Relaxed surfaces of Fe2GeO4 (Fd-3m)

Miller indices refer to the conventional cell with roughly a = 8.4 Å. A slab's termination, or an adsorbate's site, needn't be the most stable one. Unless it was free, the lattice is the bulk crystal's, which may come from another functional.

A (100) slab with OH added as an adsorbate (Fe16Ge8HO33, net moment 1 μB), relaxed in r2SCAN+U with the first 15 atoms held:
58
Lattice="0.0124 8.4116 0 -8.4257 0 0 0 0 22.6087" pbc="T T F"
Ge -5.271 1.053 5.722
O -4.306 0.092 6.891
Fe -2.131 0.12 6.937
Fe -8.412 1.989 6.937
O -6.236 2.014 6.89
Fe -6.205 4.188 6.939
Fe -4.329 6.331 6.94
O -2.135 2.117 6.991
O -4.206 4.184 6.993
O -6.328 6.336 6.992
O -8.396 8.404 6.991
O -8.159 3.941 7.073
O -2.374 6.579 7.075
Ge -3.132 3.19 7.952
Ge -7.402 7.329 7.953
Fe -4.232 0.033 8.938
Fe -6.302 2.098 8.936
Fe -8.384 4.149 8.925
Fe -2.154 6.353 8.922
O -2.047 4.267 8.978
O -0.055 6.256 8.982
O -0.015 2.089 9.11
O -4.145 2.179 9.066
O -6.322 4.231 9.095
O -4.209 6.308 9.095
O -6.404 8.344 9.079
O -2.071 8.409 9.114
Ge -1.064 1.059 10.09
Ge -5.262 5.266 10.056
O -2.122 2.114 11.018
O -8.348 4.131 11.014
O -4.225 4.211 11.014
O -6.296 6.328 11.013
O -2.182 6.371 11.019
O -0.02 0.026 11.102
O -4.286 0.068 11.123
O -6.258 2.05 11.116
Fe -0.012 6.276 11.144
Fe -4.167 2.166 11.199
Fe -2.082 4.23 11.196
Fe -6.354 8.373 11.157
Ge -7.334 3.14 12.146
Ge -3.176 7.396 12.134
O -2.077 0 13.03
O -3.947 2.381 13.043
O -6.651 8.167 13.011
O -8.42 2.158 13.089
O -6.324 4.21 13.097
O -0.073 6.178 13.145
O -4.194 6.357 13.108
Fe -1.99 2.14 13.206
Fe -4.184 4.346 13.181
O -2.035 4.322 13.234
Fe -6.351 6.205 13.184
Fe -0.094 8.391 13.181
Ge -1.022 5.291 14.385
O -0.103 8.361 14.996
H -8.022 0.705 15.3

A (100) slab with OH added as an adsorbate (Fe16Ge8HO33, net moment 1 μB), relaxed in r2SCAN+U with the first 15 atoms held:
58
Lattice="0.0124 8.4116 0 -8.4257 0 0 0 0 22.6087" pbc="T T F"
Ge -5.271 1.053 5.722
O -4.306 0.092 6.891
Fe -2.131 0.12 6.937
Fe -8.412 1.989 6.937
O -6.236 2.014 6.89
Fe -6.205 4.188 6.939
Fe -4.329 6.331 6.94
O -2.135 2.117 6.991
O -4.206 4.184 6.993
O -6.328 6.336 6.992
O -8.396 8.404 6.991
O -8.159 3.941 7.073
O -2.374 6.579 7.075
Ge -3.132 3.19 7.952
Ge -7.402 7.329 7.953
Fe -4.235 0.026 8.939
Fe -6.303 2.089 8.934
Fe -8.386 4.153 8.923
Fe -2.154 6.358 8.922
O -2.048 4.267 8.98
O -0.056 6.251 8.979
O -0.017 2.103 9.11
O -4.145 2.182 9.069
O -6.328 4.225 9.101
O -4.211 6.301 9.096
O -6.393 8.342 9.071
O -2.077 8.411 9.11
Ge -1.054 1.049 10.085
Ge -5.267 5.263 10.055
O -2.117 2.108 11.015
O -8.354 4.138 11.044
O -4.231 4.209 11.017
O -6.309 6.32 11.013
O -2.178 6.371 11.022
O 0 0.018 11.06
O -4.286 0.068 11.12
O -6.256 2.05 11.12
Fe -0.019 6.299 11.149
Fe -4.161 2.157 11.191
Fe -2.086 4.229 11.182
Fe -6.38 8.375 11.172
Ge -7.337 3.121 12.144
Ge -3.175 7.403 12.134
O -3.944 2.397 13.043
O -6.585 8.157 13.034
O -2.071 8.411 13.032
O -8.409 2.073 13.061
O -6.363 4.203 13.12
O -4.178 6.337 13.104
Fe -1.997 2.125 13.198
Fe -4.176 4.345 13.177
O -1.981 4.319 13.226
Fe -6.331 6.198 13.168
O -0.107 6.325 13.19
Fe -0.073 0.005 13.405
Ge -1.031 5.316 14.392
O -0.277 0.118 15.238
H -7.97 0.518 15.714

A (100) slab with O added as an adsorbate (Fe16Ge8O33, net moment 2 μB), relaxed in r2SCAN+U with the first 15 atoms held:
57
Lattice="0.0124 8.4116 0 -8.4257 0 0 0 0 22.6087" pbc="T T F"
Ge -5.271 1.053 5.722
O -4.306 0.092 6.891
Fe -2.131 0.12 6.937
Fe -8.412 1.989 6.937
O -6.236 2.014 6.89
Fe -6.205 4.188 6.939
Fe -4.329 6.331 6.94
O -2.135 2.117 6.991
O -4.206 4.184 6.993
O -6.328 6.336 6.992
O -8.396 8.404 6.991
O -8.159 3.941 7.073
O -2.374 6.579 7.075
Ge -3.132 3.19 7.952
Ge -7.402 7.329 7.953
Fe -4.251 0.028 8.942
Fe -6.307 2.081 8.946
Fe -8.4 4.115 8.928
O -0.061 6.234 8.949
Fe -2.175 6.343 8.916
O -2.043 4.268 8.969
O -2.106 -0.001 9.131
O -0.023 2.084 9.105
O -4.15 2.189 9.078
O -6.329 4.209 9.113
O -4.211 6.291 9.088
O -6.403 8.339 9.078
Ge -1.074 1.061 10.101
Ge -5.247 5.24 10.056
O -0.009 0.016 11.048
O -2.114 2.17 11.012
O -4.207 4.212 11.043
Fe -8.394 6.296 10.996
O -6.269 6.32 11.001
O -2.194 6.346 11.021
O -4.307 0.085 11.119
O -8.358 4.062 11.073
O -6.255 2.031 11.163
Fe -4.17 2.171 11.212
Fe -6.41 8.377 11.216
Fe -2.033 4.274 11.254
Ge -3.184 7.419 12.104
Ge -7.337 3.084 12.217
O -2.069 0.086 12.877
O -8.39 6.193 12.931
O -8.41 2.02 13.146
O -3.881 2.447 13.055
O -6.319 4.167 13.14
Fe -6.268 6.172 13.138
O -4.173 6.383 13.11
O -6.663 8.144 13.082
Fe -1.945 2.238 13.195
Fe -4.126 4.387 13.223
Fe -0.163 8.202 13.417
O -2.03 4.475 13.484
Ge -0.849 5.561 14.387
O -0.873 7.25 14.981

A (100) slab with O2H added as an adsorbate (Fe16Ge8HO34, net moment 1 μB), relaxed in r2SCAN+U with the first 15 atoms held:
59
Lattice="0.0124 8.4116 0 -8.4257 0 0 0 0 22.6087" pbc="T T F"
Ge -5.271 1.053 5.722
O -4.306 0.092 6.891
Fe -2.131 0.12 6.937
Fe -8.412 1.989 6.937
O -6.236 2.014 6.89
Fe -6.205 4.188 6.939
Fe -4.329 6.331 6.94
O -2.135 2.117 6.991
O -4.206 4.184 6.993
O -6.328 6.336 6.992
O -8.396 8.404 6.991
O -8.159 3.941 7.073
O -2.374 6.579 7.075
Ge -3.132 3.19 7.952
Ge -7.402 7.329 7.953
Fe -4.229 0.031 8.939
Fe -6.302 2.097 8.937
Fe -8.384 4.148 8.924
Fe -2.158 6.357 8.926
O -2.048 4.268 8.979
O -0.056 6.256 8.98
O -0.017 2.091 9.11
O -4.144 2.179 9.066
O -6.323 4.231 9.096
O -4.21 6.306 9.094
O -6.401 8.343 9.077
O -2.071 8.409 9.11
Ge -1.064 1.056 10.089
Ge -5.263 5.266 10.059
O -2.126 2.106 11.019
O -8.352 4.13 11.017
O -4.226 4.21 11.016
O -6.294 6.325 11.019
O -2.187 6.381 11.028
O -0.025 0.029 11.107
O -4.272 0.068 11.128
O -6.256 2.055 11.115
Fe -0.007 6.276 11.128
Fe -4.169 2.165 11.2
Fe -2.088 4.232 11.185
Fe -6.338 8.368 11.156
Ge -7.338 3.136 12.145
Ge -3.176 7.397 12.16
O -3.952 2.383 13.049
O -6.604 8.184 13.003
O 0.003 2.127 13.068
O -6.349 4.214 13.109
O -0.108 6.223 13.128
O -4.2 6.348 13.123
O -2.085 8.394 13.105
Fe -1.992 2.131 13.195
Fe -4.198 4.345 13.18
O -2.027 4.309 13.218
Fe -6.386 6.215 13.225
Fe -0.076 8.397 13.187
Ge -1.061 5.318 14.367
O -8.389 8.345 15.032
H -6.58 8.16 15.445
O -7.325 7.538 15.499

A (100) slab with O2H added as an adsorbate (Fe16Ge8HO34, net moment 1 μB), relaxed in r2SCAN+U with the first 15 atoms held:
59
Lattice="0.0124 8.4116 0 -8.4257 0 0 0 0 22.6087" pbc="T T F"
Ge -5.271 1.053 5.722
O -4.306 0.092 6.891
Fe -2.131 0.12 6.937
Fe -8.412 1.989 6.937
O -6.236 2.014 6.89
Fe -6.205 4.188 6.939
Fe -4.329 6.331 6.94
O -2.135 2.117 6.991
O -4.206 4.184 6.993
O -6.328 6.336 6.992
O -8.396 8.404 6.991
O -8.159 3.941 7.073
O -2.374 6.579 7.075
Ge -3.132 3.19 7.952
Ge -7.402 7.329 7.953
Fe -4.238 0.031 8.937
Fe -6.299 2.092 8.936
Fe -8.385 4.15 8.922
Fe -2.153 6.354 8.921
O -2.047 4.266 8.977
O -0.057 6.257 8.98
O -0.016 2.089 9.117
O -4.141 2.179 9.068
O -6.322 4.229 9.095
O -4.209 6.306 9.095
O -6.407 8.342 9.082
O -2.074 8.41 9.118
Ge -1.069 1.061 10.095
Ge -5.262 5.263 10.055
O -2.125 2.113 11.028
O -8.347 4.147 11.006
O -4.225 4.209 11.017
O -6.297 6.328 11.011
O -2.186 6.362 11.017
O -0.031 0.016 11.108
O -4.286 0.061 11.122
O -6.243 2.052 11.108
Fe -0.01 6.276 11.142
Fe -4.15 2.162 11.206
Fe -2.083 4.219 11.189
Fe -6.349 8.375 11.181
Ge -7.326 3.145 12.12
Ge -3.195 7.373 12.124
O 0.003 2.138 13.009
O -6.652 8.172 13.026
O -3.945 2.38 13.057
O -6.344 4.219 13.093
O -4.211 6.341 13.109
O -2.112 8.373 13.065
Fe -0.153 0.05 13.158
Fe -4.196 4.336 13.182
O -2.027 4.318 13.224
Fe -6.371 6.215 13.176
O -0.1 6.235 13.156
Fe -1.993 2.128 13.293
Ge -1.054 5.312 14.372
O -0.233 0.154 14.985
O -1.247 1.115 15.33
H -2.008 0.529 15.473

A (100) slab with O2H added as an adsorbate (Fe16Ge8HO34, net moment 1 μB), relaxed in r2SCAN+U with the first 15 atoms held:
59
Lattice="0.0124 8.4116 0 -8.4257 0 0 0 0 22.6087" pbc="T T F"
Ge -5.271 1.053 5.722
O -4.306 0.092 6.891
Fe -2.131 0.12 6.937
Fe -8.412 1.989 6.937
O -6.236 2.014 6.89
Fe -6.205 4.188 6.939
Fe -4.329 6.331 6.94
O -2.135 2.117 6.991
O -4.206 4.184 6.993
O -6.328 6.336 6.992
O -8.396 8.404 6.991
O -8.159 3.941 7.073
O -2.374 6.579 7.075
Ge -3.132 3.19 7.952
Ge -7.402 7.329 7.953
Fe -4.233 0.029 8.937
Fe -6.3 2.09 8.934
Fe -8.388 4.153 8.922
Fe -2.151 6.358 8.921
O -2.048 4.268 8.979
O -0.055 6.253 8.979
O -2.087 0 9.119
O -0.017 2.101 9.118
O -4.142 2.181 9.068
O -6.327 4.224 9.099
O -4.209 6.301 9.098
O -6.395 8.34 9.074
Ge -1.061 1.058 10.098
Ge -5.265 5.26 10.053
O -2.12 2.117 11.031
O -8.352 4.151 11.037
O -4.23 4.209 11.02
O -6.31 6.319 11.008
O -2.177 6.36 11.019
O -0.006 0.015 11.07
O -4.29 0.06 11.113
O -6.248 2.048 11.111
Fe -0.021 6.294 11.15
Fe -4.145 2.156 11.2
Fe -2.084 4.218 11.188
Fe -6.37 8.377 11.167
Ge -7.335 3.123 12.126
Ge -3.186 7.386 12.12
O -8.421 2.065 12.997
O -6.588 8.153 13.032
O -2.095 8.389 13.027
O -3.959 2.396 13.054
O -6.373 4.202 13.117
O -4.19 6.329 13.101
Fe -4.185 4.338 13.178
O -1.981 4.326 13.228
Fe -6.337 6.19 13.157
O -0.105 6.354 13.215
Fe -0.072 0.044 13.33
Fe -2.019 2.101 13.317
Ge -1.07 5.348 14.393
O -0.382 0.339 15.197
O -1.355 1.409 15.359
H -2.065 0.931 15.811

A (100) slab with O2H added as an adsorbate (Fe16Ge8HO34, net moment 1 μB), relaxed in r2SCAN+U with the first 15 atoms held:
59
Lattice="0.0124 8.4116 0 -8.4257 0 0 0 0 22.6087" pbc="T T F"
Ge -5.271 1.053 5.722
O -4.306 0.092 6.891
Fe -2.131 0.12 6.937
Fe -8.412 1.989 6.937
O -6.236 2.014 6.89
Fe -6.205 4.188 6.939
Fe -4.329 6.331 6.94
O -2.135 2.117 6.991
O -4.206 4.184 6.993
O -6.328 6.336 6.992
O -8.396 8.404 6.991
O -8.159 3.941 7.073
O -2.374 6.579 7.075
Ge -3.132 3.19 7.952
Ge -7.402 7.329 7.953
Fe -4.242 0.01 8.938
Fe -6.32 2.079 8.938
Fe -8.373 4.161 8.925
Fe -2.15 6.373 8.927
O -2.054 4.269 8.979
O -0.06 6.251 8.981
O -2.101 0.009 9.106
O -0.033 2.109 9.103
O -4.144 2.175 9.064
O -6.322 4.217 9.096
O -4.206 6.29 9.102
O -6.388 8.337 9.071
Ge -1.063 1.06 10.083
Ge -5.265 5.252 10.064
O 0 0.007 11.022
O -8.347 4.131 11.033
O -4.238 4.203 11.031
O -6.306 6.308 11.02
O -4.285 0.049 11.125
O -6.282 2.034 11.127
O -2.116 2.09 11.06
Fe -4.179 2.162 11.139
Fe -2.103 4.234 11.12
O -2.175 6.406 11.053
Fe -0.019 6.282 11.18
Fe -6.361 8.357 11.197
Ge -7.364 3.107 12.165
Ge -3.195 7.402 12.171
O -3.967 2.318 12.979
O -6.575 8.116 13.049
O -2.127 0.049 13.101
O -0.048 2.103 13.097
O -6.357 4.162 13.144
O -1.978 4.205 13.125
O -4.155 6.306 13.144
Fe -6.326 6.159 13.177
O -0.11 6.201 13.219
Fe -0.099 8.362 13.185
Fe -2.075 2.108 13.347
Fe -4.144 4.283 13.309
Ge -1.027 5.144 14.368
O -2.321 2.461 15.228
O -3.471 3.337 15.405
H -4.161 2.683 15.589

A (100) slab with O2H added as an adsorbate (Fe16Ge8HO34, net moment 1 μB), relaxed in r2SCAN+U with the first 15 atoms held:
59
Lattice="0.0124 8.4116 0 -8.4257 0 0 0 0 22.6087" pbc="T T F"
Ge -5.271 1.053 5.722
O -4.306 0.092 6.891
Fe -2.131 0.12 6.937
Fe -8.412 1.989 6.937
O -6.236 2.014 6.89
Fe -6.205 4.188 6.939
Fe -4.329 6.331 6.94
O -2.135 2.117 6.991
O -4.206 4.184 6.993
O -6.328 6.336 6.992
O -8.396 8.404 6.991
O -8.159 3.941 7.073
O -2.374 6.579 7.075
Ge -3.132 3.19 7.952
Ge -7.402 7.329 7.953
Fe -6.308 2.094 8.94
Fe -8.387 4.156 8.917
Fe -2.151 6.356 8.917
Fe -4.235 0.035 8.952
O -2.045 4.272 8.955
O -0.06 6.25 8.973
O -2.084 0.001 9.141
O -0.026 2.096 9.114
O -4.141 2.18 9.054
O -6.328 4.229 9.118
O -4.213 6.309 9.092
O -6.401 8.339 9.083
Ge -1.035 1.04 10.113
Ge -5.265 5.276 10.068
O -8.399 4.148 11.048
O -4.198 4.289 11.049
O -6.338 6.312 11.028
O -2.161 6.345 11.045
O -6.348 2.028 11.115
O -2.037 2.106 11.104
Fe -2.111 4.216 11.14
O -8.408 8.401 11.1
O -4.307 8.365 11.125
Fe -4.2 2.133 11.152
Fe -0.032 6.276 11.16
Fe -6.348 8.384 11.188
Ge -7.375 3.113 12.128
Ge -3.197 7.357 12.127
O -2.112 0.037 12.963
O -0.027 2.05 13.03
O -3.907 2.367 13.148
O -6.393 4.182 13.117
O -6.594 8.122 13.074
Fe -2.06 2.085 13.165
Fe -4.182 4.3 13.182
Fe -6.331 6.166 13.172
O -4.137 6.301 13.177
Fe -0.065 0.011 13.334
O -1.92 4.162 13.277
O -0.156 6.332 13.254
Ge -1.047 5.258 14.421
O -0.535 0.384 15.173
O -1.566 1.409 15.186
H -2.328 0.895 15.493

A (100) slab with O2H added as an adsorbate (Fe16Ge8HO34, net moment 1 μB), relaxed in r2SCAN+U with the first 15 atoms held:
59
Lattice="0.0124 8.4116 0 -8.4257 0 0 0 0 22.6087" pbc="T T F"
Ge -5.271 1.053 5.722
O -4.306 0.092 6.891
Fe -2.131 0.12 6.937
Fe -8.412 1.989 6.937
O -6.236 2.014 6.89
Fe -6.205 4.188 6.939
Fe -4.329 6.331 6.94
O -2.135 2.117 6.991
O -4.206 4.184 6.993
O -6.328 6.336 6.992
O -8.396 8.404 6.991
O -8.159 3.941 7.073
O -2.374 6.579 7.075
Ge -3.132 3.19 7.952
Ge -7.402 7.329 7.953
Fe -4.234 0.029 8.936
Fe -6.3 2.091 8.933
Fe -8.387 4.154 8.922
Fe -2.15 6.357 8.921
O -2.048 4.267 8.977
O -0.056 6.252 8.979
O -2.088 0 9.116
O -0.017 2.102 9.117
O -4.143 2.181 9.068
O -6.327 4.225 9.098
O -4.21 6.302 9.098
O -6.395 8.341 9.073
Ge -1.06 1.057 10.095
Ge -5.267 5.262 10.054
O -2.121 2.116 11.021
O -8.35 4.149 11.036
O -4.232 4.208 11.018
O -6.312 6.32 11.011
O -2.176 6.359 11.019
O -0.006 0.013 11.067
O -4.291 0.061 11.113
O -6.247 2.047 11.111
Fe -4.146 2.155 11.198
Fe -2.085 4.215 11.183
Fe -0.023 6.292 11.157
Fe -6.372 8.376 11.169
Ge -7.333 3.123 12.127
Ge -3.186 7.387 12.119
O -8.418 2.064 12.998
O -6.59 8.154 13.036
O -2.09 8.391 13.019
O -3.957 2.392 13.052
O -6.369 4.203 13.114
O -4.188 6.331 13.101
Fe -4.185 4.337 13.176
O -1.984 4.327 13.221
Fe -6.341 6.193 13.165
O -0.107 6.35 13.224
Fe -0.073 0.043 13.336
Fe -2.014 2.107 13.303
Ge -1.091 5.353 14.394
O -0.388 0.326 15.202
O -1.377 1.384 15.353
H -2.115 0.881 15.725

A (100) slab with OH added as an adsorbate (Fe16Ge8HO33, net moment 1 μB), relaxed in r2SCAN+U with the first 15 atoms held:
58
Lattice="0.0124 8.4116 0 -8.4257 0 0 0 0 22.6087" pbc="T T F"
Ge -5.271 1.053 5.722
O -4.306 0.092 6.891
Fe -2.131 0.12 6.937
Fe -8.412 1.989 6.937
O -6.236 2.014 6.89
Fe -6.205 4.188 6.939
Fe -4.329 6.331 6.94
O -2.135 2.117 6.991
O -4.206 4.184 6.993
O -6.328 6.336 6.992
O -8.396 8.404 6.991
O -8.159 3.941 7.073
O -2.374 6.579 7.075
Ge -3.132 3.19 7.952
Ge -7.402 7.329 7.953
Fe -4.239 0.024 8.949
Fe -8.386 4.156 8.921
Fe -2.154 6.353 8.918
Fe -6.304 2.093 8.95
O -4.146 2.178 9.049
O -2.043 4.271 8.958
O -0.062 6.249 8.972
O -0.012 2.101 9.088
O -6.325 4.238 9.127
O -4.219 6.298 9.105
O -6.39 8.33 9.083
O -2.085 8.405 9.121
Ge -1.039 1.049 10.068
Ge -5.294 5.299 10.09
O -2.028 2.121 11.044
O 0.005 8.39 11.028
O -6.359 2.015 11.134
Fe -4.178 2.088 11.132
O -8.365 4.142 11.059
Fe -2.078 4.195 11.139
O -4.216 4.279 11.062
O -6.331 6.321 11.089
O -2.177 6.321 11.06
O -4.286 8.359 11.139
Fe -0.027 6.273 11.151
Fe -6.342 8.366 11.198
Ge -7.354 3.12 12.16
Ge -3.208 7.336 12.16
O -6.259 4.219 13.028
Fe -4.241 4.251 13.046
O -3.95 2.414 13.114
O -4.271 6.262 13.095
O -6.612 8.145 13.07
O -2.133 8.33 13.132
Fe -2.014 2.148 13.184
O -0.012 2.18 13.18
O -0.005 6.143 13.215
Fe -0.142 8.404 13.173
O -2.165 4.389 13.268
Fe -6.36 6.263 13.444
Ge -1.092 5.314 14.411
O -6.254 6.022 15.269
H -5.872 6.742 15.779

A (100) slab with O added as an adsorbate (Fe16Ge8O33, net moment 2 μB), relaxed in r2SCAN+U with the first 15 atoms held:
57
Lattice="0.0124 8.4116 0 -8.4257 0 0 0 0 22.6087" pbc="T T F"
Ge -5.271 1.053 5.722
O -4.306 0.092 6.891
Fe -2.131 0.12 6.937
Fe -8.412 1.989 6.937
O -6.236 2.014 6.89
Fe -6.205 4.188 6.939
Fe -4.329 6.331 6.94
O -2.135 2.117 6.991
O -4.206 4.184 6.993
O -6.328 6.336 6.992
O -8.396 8.404 6.991
O -8.159 3.941 7.073
O -2.374 6.579 7.075
Ge -3.132 3.19 7.952
Ge -7.402 7.329 7.953
Fe -4.231 0.024 8.937
Fe -6.295 2.094 8.936
Fe -8.387 4.159 8.921
Fe -2.165 6.356 8.925
O -2.05 4.27 8.978
O -0.054 6.255 8.982
O -2.094 0.001 9.095
O -0.01 2.108 9.092
O -4.143 2.178 9.066
O -6.328 4.241 9.117
O -4.226 6.301 9.116
O -6.384 8.325 9.077
Ge -1.056 1.06 10.054
Ge -5.263 5.256 10.095
O -8.418 0.023 11.008
O -2.109 2.097 11.013
O -8.37 4.131 11.019
O -4.206 4.195 11.016
O -2.177 6.389 11.019
O -4.275 0.07 11.118
O -6.257 2.041 11.12
O -6.292 6.302 11.109
Fe -0.031 6.299 11.139
Fe -4.159 2.156 11.197
Fe -2.085 4.235 11.194
Fe -6.355 8.371 11.159
Ge -7.341 3.136 12.13
Ge -3.175 7.405 12.146
O -3.935 2.376 13.042
O -6.321 4.245 13.021
O -6.569 8.089 13.011
O -8.389 2.126 13.104
O -0.099 6.226 13.15
O -4.168 6.315 13.074
O -2.096 8.404 13.097
Fe -1.974 2.136 13.18
Fe -4.178 4.328 13.207
O -1.995 4.291 13.242
Fe -6.333 6.215 13.209
Fe -0.102 8.387 13.179
Ge -1.001 5.275 14.387
O -6.349 6.177 14.938

A (100) slab with O added as an adsorbate (Fe16Ge8O33, net moment 2 μB), relaxed in r2SCAN+U with the first 15 atoms held:
57
Lattice="0.0124 8.4116 0 -8.4257 0 0 0 0 22.6087" pbc="T T F"
Ge -5.271 1.053 5.722
O -4.306 0.092 6.891
Fe -2.131 0.12 6.937
Fe -8.412 1.989 6.937
O -6.236 2.014 6.89
Fe -6.205 4.188 6.939
Fe -4.329 6.331 6.94
O -2.135 2.117 6.991
O -4.206 4.184 6.993
O -6.328 6.336 6.992
O -8.396 8.404 6.991
O -8.159 3.941 7.073
O -2.374 6.579 7.075
Ge -3.132 3.19 7.952
Ge -7.402 7.329 7.953
Fe -4.234 0.024 8.937
Fe -6.296 2.093 8.937
Fe -8.388 4.157 8.92
Fe -2.171 6.352 8.927
O -2.049 4.27 8.978
O -0.063 6.255 8.97
O -0.015 2.105 9.091
O -4.139 2.177 9.069
O -6.327 4.238 9.119
O -4.224 6.3 9.119
O -6.385 8.329 9.073
O -2.085 8.407 9.1
Ge -1.059 1.057 10.054
Ge -5.269 5.259 10.1
O -8.425 0.018 11.009
O -2.107 2.094 11.02
O -8.372 4.129 11.013
O -4.201 4.194 11.014
O -2.187 6.389 11.049
O -4.273 0.082 11.123
O -6.255 2.035 11.122
O -6.302 6.31 11.089
Fe -0.031 6.3 11.107
Fe -4.156 2.167 11.198
Fe -2.084 4.24 11.204
Fe -6.348 8.368 11.168
Ge -7.332 3.142 12.126
Ge -3.21 7.398 12.159
O -3.903 2.391 13.047
O -6.297 4.227 13.01
O -4.3 6.322 13.021
O -6.571 8.096 13.007
O -8.391 2.141 13.109
O -8.303 6.158 13.125
O -2.101 8.351 13.126
Fe -1.961 2.148 13.182
Fe -4.199 4.334 13.22
O -1.964 4.372 13.247
Fe -0.108 8.385 13.168
Fe -6.353 6.243 13.258
Ge -0.789 5.16 14.375
O -6.297 6.161 14.863

A (100) slab with O added as an adsorbate (Fe16Ge8O33), relaxed in r2SCAN+U with the first 15 atoms held:
57
Lattice="0.0124 8.4116 0 -8.4257 0 0 0 0 22.6087" pbc="T T F"
Ge -5.271 1.053 5.722
O -4.306 0.092 6.891
Fe -2.131 0.12 6.937
Fe -8.412 1.989 6.937
O -6.236 2.014 6.89
Fe -6.205 4.188 6.939
Fe -4.329 6.331 6.94
O -2.135 2.117 6.991
O -4.206 4.184 6.993
O -6.328 6.336 6.992
O -8.396 8.404 6.991
O -8.159 3.941 7.073
O -2.374 6.579 7.075
Ge -3.132 3.19 7.952
Ge -7.402 7.329 7.953
Fe -4.234 0.024 8.936
Fe -6.296 2.095 8.938
Fe -8.386 4.158 8.921
Fe -2.168 6.354 8.925
O -2.05 4.27 8.978
O -0.057 6.254 8.976
O -2.095 -0.001 9.096
O -0.011 2.107 9.091
O -4.142 2.177 9.066
O -6.327 4.242 9.119
O -4.227 6.301 9.12
O -6.386 8.325 9.078
Ge -1.055 1.057 10.053
Ge -5.269 5.261 10.102
O -8.42 0.018 11.007
O -2.108 2.093 11.014
O -8.369 4.13 11.017
O -4.206 4.194 11.016
O -2.178 6.388 11.026
O -4.276 0.074 11.118
O -6.257 2.041 11.121
O -6.294 6.306 11.115
Fe -0.026 6.297 11.12
Fe -4.157 2.161 11.195
Fe -2.085 4.233 11.195
Fe -6.353 8.37 11.168
Ge -7.338 3.14 12.132
Ge -3.186 7.403 12.141
O -3.921 2.377 13.044
O -6.316 4.237 13.028
O -4.223 6.314 13.034
O -6.569 8.124 13.022
O -8.396 2.131 13.102
O -0.02 6.204 13.129
O -2.099 8.379 13.106
Fe -1.97 2.139 13.182
Fe -4.182 4.322 13.21
O -1.988 4.322 13.237
Fe -0.103 8.388 13.174
Fe -6.32 6.239 13.3
Ge -0.944 5.263 14.378
O -6.311 6.196 14.925

A (100) slab with O added as an adsorbate (Fe16Ge8O33), relaxed in r2SCAN+U with the first 15 atoms held:
57
Lattice="0.0124 8.4116 0 -8.4257 0 0 0 0 22.6087" pbc="T T F"
Ge -5.271 1.053 5.722
O -4.306 0.092 6.891
Fe -2.131 0.12 6.937
Fe -8.412 1.989 6.937
O -6.236 2.014 6.89
Fe -6.205 4.188 6.939
Fe -4.329 6.331 6.94
O -2.135 2.117 6.991
O -4.206 4.184 6.993
O -6.328 6.336 6.992
O -8.396 8.404 6.991
O -8.159 3.941 7.073
O -2.374 6.579 7.075
Ge -3.132 3.19 7.952
Ge -7.402 7.329 7.953
Fe -6.3 2.097 8.949
Fe -8.388 4.153 8.922
Fe -2.161 6.353 8.919
Fe -4.236 0.023 8.951
O -4.147 2.177 9.047
O -2.042 4.271 8.955
O -0.059 6.25 8.973
O -0.005 2.101 9.086
O -6.325 4.246 9.134
O -4.229 6.298 9.111
O -6.389 8.32 9.089
O -2.081 8.407 9.119
Ge -1.037 1.053 10.068
Ge -5.288 5.293 10.105
O -2.025 2.125 11.041
O -2.179 6.319 11.043
O 0.011 8.4 11.027
O -6.353 2.015 11.135
Fe -4.171 2.085 11.133
O -8.363 4.134 11.052
Fe -2.072 4.195 11.142
O -4.208 4.267 11.06
O -6.319 6.306 11.142
Fe -0.038 6.281 11.129
O -4.283 8.358 11.134
Fe -6.343 8.383 11.192
Ge -7.353 3.12 12.159
Ge -3.198 7.338 12.154
O -6.25 4.219 13.025
O -3.951 2.413 13.112
Fe -4.22 4.252 13.051
O -4.244 6.246 13.075
O -6.608 8.123 13.056
O -2.126 8.342 13.113
Fe -2.013 2.141 13.187
O -0.005 2.176 13.178
O -0.04 6.153 13.155
Fe -0.138 8.392 13.185
O -2.155 4.377 13.27
Fe -6.356 6.255 13.335
Ge -1.041 5.287 14.394
O -6.356 6.203 14.958

A (100) slab with O2H added as an adsorbate (Fe16Ge8HO34, net moment 1 μB), relaxed in r2SCAN+U with the first 15 atoms held:
59
Lattice="0.0124 8.4116 0 -8.4257 0 0 0 0 22.6087" pbc="T T F"
Ge -5.271 1.053 5.722
O -4.306 0.092 6.891
Fe -2.131 0.12 6.937
Fe -8.412 1.989 6.937
O -6.236 2.014 6.89
Fe -6.205 4.188 6.939
Fe -4.329 6.331 6.94
O -2.135 2.117 6.991
O -4.206 4.184 6.993
O -6.328 6.336 6.992
O -8.396 8.404 6.991
O -8.159 3.941 7.073
O -2.374 6.579 7.075
Ge -3.132 3.19 7.952
Ge -7.402 7.329 7.953
Fe -4.252 0.016 8.937
Fe -6.312 2.08 8.936
Fe -8.371 4.164 8.922
Fe -2.145 6.359 8.921
O -2.054 4.266 8.98
O -0.058 6.25 8.977
O -2.109 0 9.093
O -0.027 2.106 9.094
O -4.148 2.197 9.081
O -6.308 4.219 9.12
O -4.208 6.282 9.122
O -6.389 8.336 9.068
Ge -1.064 1.049 10.054
Ge -5.278 5.27 10.098
O -0.008 0.013 11.016
O -2.129 2.086 11.009
O -8.368 4.127 11.006
O -6.331 6.321 11.034
O -2.151 6.392 11.017
O -4.281 0.072 11.122
O -6.271 2.025 11.105
O -4.229 4.226 11.103
Fe -2.073 4.221 11.142
Fe -4.18 2.142 11.171
Fe -0.009 6.286 11.195
Fe -6.371 8.344 11.208
Ge -7.366 3.104 12.117
Ge -3.169 7.399 12.121
O -3.974 2.452 13.021
O -6.367 4.187 13.032
O -4.187 6.303 13.02
O -2.145 -0.001 13.103
O -0.016 2.125 13.095
O -6.591 8.153 13.056
Fe -2.015 2.152 13.173
O -2.016 4.308 13.16
Fe -4.236 4.352 13.152
O -0.094 6.231 13.233
Fe -0.124 8.389 13.181
Fe -6.304 6.209 13.324
Ge -1.049 5.214 14.374
O -4.295 4.475 14.975
O -5.474 5.226 15.33
H -6.104 4.504 15.477
